Relaxed structures: Fm-3m Pd(111) on Fd-3m HfW2(111)

4 cells of Pd(111) on 1 of HfW2(111), with [01-1] along [10-1]; the film is strained by −3.0% and −3.0% in the plane and +3.2% along its normal. The learned potential PET-MAD placed the film on the substrate, for up to three pairs of terminations. DFT then relaxed up to 6 Å on each side of the interface, with the rest of the substrate held and the rest of the film rigid, and the same atoms of each slab alone.

The interface (Hf6Pd24W12), relaxed in r2SCAN+rVV10:
42
Lattice="5.3444 0 0 -2.6722 4.6284 0 0 0 38.4" pbc="T T F"
W 1.317 0.75 6.775
W 4.035 0.751 6.778
W 2.672 3.108 6.777
Hf 0.002 3.085 8.256
W 2.674 1.541 8.883
Hf -2.671 4.627 9.387
W -1.334 2.314 11.054
W 1.336 2.314 11.055
W 0 4.626 11.052
Hf 0 0 12.695
W 0.001 3.083 13.243
Hf 2.671 1.541 13.788
W 0 1.536 15.424
W -1.335 3.85 15.423
W 1.337 3.852 15.423
Hf 2.67 1.535 17.055
W 2.674 4.617 17.61
Hf 0.003 3.079 18.01
Pd 1.343 0.711 19.707
Pd 3.978 0.718 19.681
Pd 2.664 3.008 19.664
Pd 0.001 3.01 20.45
Pd 2.574 4.555 22.129
Pd 3.885 2.223 22.432
Pd 1.284 2.215 22.512
Pd -0.094 4.59 22.468
Pd -0.093 1.447 24.724
Pd -1.435 3.776 24.714
Pd 1.255 3.78 24.733
Pd 2.588 1.457 24.783
Pd 1.268 0.673 27.056
Pd 3.94 0.673 27.056
Pd -0.069 2.987 27.056
Pd 2.604 2.987 27.056
Pd 1.269 2.212 29.355
Pd 3.941 2.212 29.355
Pd -0.067 4.526 29.355
Pd 2.605 4.526 29.355
Pd -0.066 1.443 31.681
Pd 2.606 1.443 31.681
Pd -1.402 3.757 31.681
Pd 1.27 3.757 31.681

The strained slab of Fm-3m Pd(111) alone (Pd24), relaxed in r2SCAN+rVV10:
24
Lattice="5.3444 0 0 -2.6722 4.6284 0 0 0 25.6" pbc="T T F"
Pd 1.24 0.685 6.999
Pd 3.913 0.685 7
Pd -0.096 2.999 7
Pd 2.577 2.999 7
Pd 1.241 2.218 9.321
Pd 3.913 2.218 9.322
Pd -0.095 4.532 9.321
Pd 2.577 4.532 9.322
Pd -0.096 1.44 11.634
Pd 2.577 1.44 11.634
Pd -1.431 3.754 11.634
Pd 1.241 3.754 11.634
Pd 1.249 0.661 13.946
Pd 3.922 0.661 13.946
Pd -0.087 2.976 13.946
Pd 2.585 2.976 13.946
Pd 1.25 2.2 16.244
Pd 3.923 2.2 16.244
Pd -0.086 4.514 16.244
Pd 2.587 4.514 16.244
Pd -0.084 1.431 18.571
Pd 2.588 1.431 18.571
Pd -1.42 3.746 18.571
Pd 1.252 3.746 18.571

The interface (Hf6Pd24W12), relaxed in r2SCAN+rVV10:
42
Lattice="5.3444 0 0 -2.6722 4.6284 0 0 0 38.4" pbc="T T F"
Hf 2.679 1.549 6.697
W 0.011 0.003 7.11
Hf 0.012 3.09 7.617
W 1.34 0.771 9.228
W 4.013 0.772 9.232
W 2.677 3.085 9.231
Hf 0.003 3.086 10.868
W 2.674 1.542 11.406
Hf 0 0 11.96
W 2.67 0.003 13.6
W 1.337 2.313 13.6
W 4.004 2.314 13.6
Hf 5.34 0.002 15.229
W -0.004 3.087 15.771
Hf 2.669 1.544 16.367
W -0.001 1.509 17.933
W -1.374 3.878 17.93
W 1.364 3.872 17.933
Pd 1.338 0.778 20.119
Pd 3.994 0.777 20.117
Pd -0.006 3.087 20.125
Pd 2.665 3.077 20.119
Pd 0.009 1.534 22.476
Pd 2.681 1.534 22.477
Pd -1.327 3.848 22.475
Pd 1.345 3.849 22.476
Pd 1.336 2.311 24.8
Pd 4.008 2.31 24.8
Pd 0 4.625 24.8
Pd 2.673 4.624 24.808
Pd 1.308 0.784 27.118
Pd 3.98 0.784 27.118
Pd -0.029 3.098 27.118
Pd 2.644 3.098 27.118
Pd -0.025 1.554 29.417
Pd 2.648 1.554 29.417
Pd -1.361 3.869 29.417
Pd 1.311 3.869 29.417
Pd 2.646 0.014 31.743
Pd 5.318 0.014 31.743
Pd 1.31 2.328 31.743
Pd 3.982 2.328 31.743

The interface (Hf6Pd24W12), relaxed in r2SCAN+rVV10:
42
Lattice="5.3444 0 0 -2.6722 4.6284 0 0 0 40.32" pbc="T T F"
W 0.007 0.009 7.276
Hf 0.01 3.093 7.795
W 1.349 0.777 9.266
W 4.006 0.778 9.268
W 2.678 3.077 9.269
Hf 0.003 3.084 10.93
W 2.676 1.542 11.473
Hf -2.67 4.627 11.998
W 2.672 0 13.654
W -1.336 2.314 13.654
W 1.336 2.314 13.654
Hf -2.665 4.624 15.29
W 0.003 3.083 15.825
Hf 2.683 1.536 16.387
W 0.016 1.506 17.984
W 1.375 3.86 17.984
W -1.349 3.863 18.064
Hf 2.673 1.541 19.617
Pd 5.042 0.173 20.332
Pd 0.271 2.926 20.278
Pd 2.015 0.375 21.761
Pd 3.348 2.695 21.761
Pd 0.012 1.53 23.185
Pd 1.349 3.847 23.196
Pd 2.692 1.528 24.069
Pd -1.321 3.845 24.09
Pd 0.774 2.634 25.839
Pd 4.784 0.32 25.863
Pd 2.127 0.314 26.329
Pd 3.46 2.623 26.329
Pd 0.756 1.102 28.497
Pd 3.429 1.102 28.497
Pd -0.58 3.416 28.497
Pd 2.092 3.416 28.497
Pd -0.576 1.873 30.796
Pd 2.096 1.873 30.796
Pd -1.912 4.187 30.796
Pd 0.76 4.187 30.796
Pd 2.095 0.332 33.122
Pd 4.767 0.332 33.122
Pd 0.759 2.646 33.122
Pd 3.431 2.646 33.122
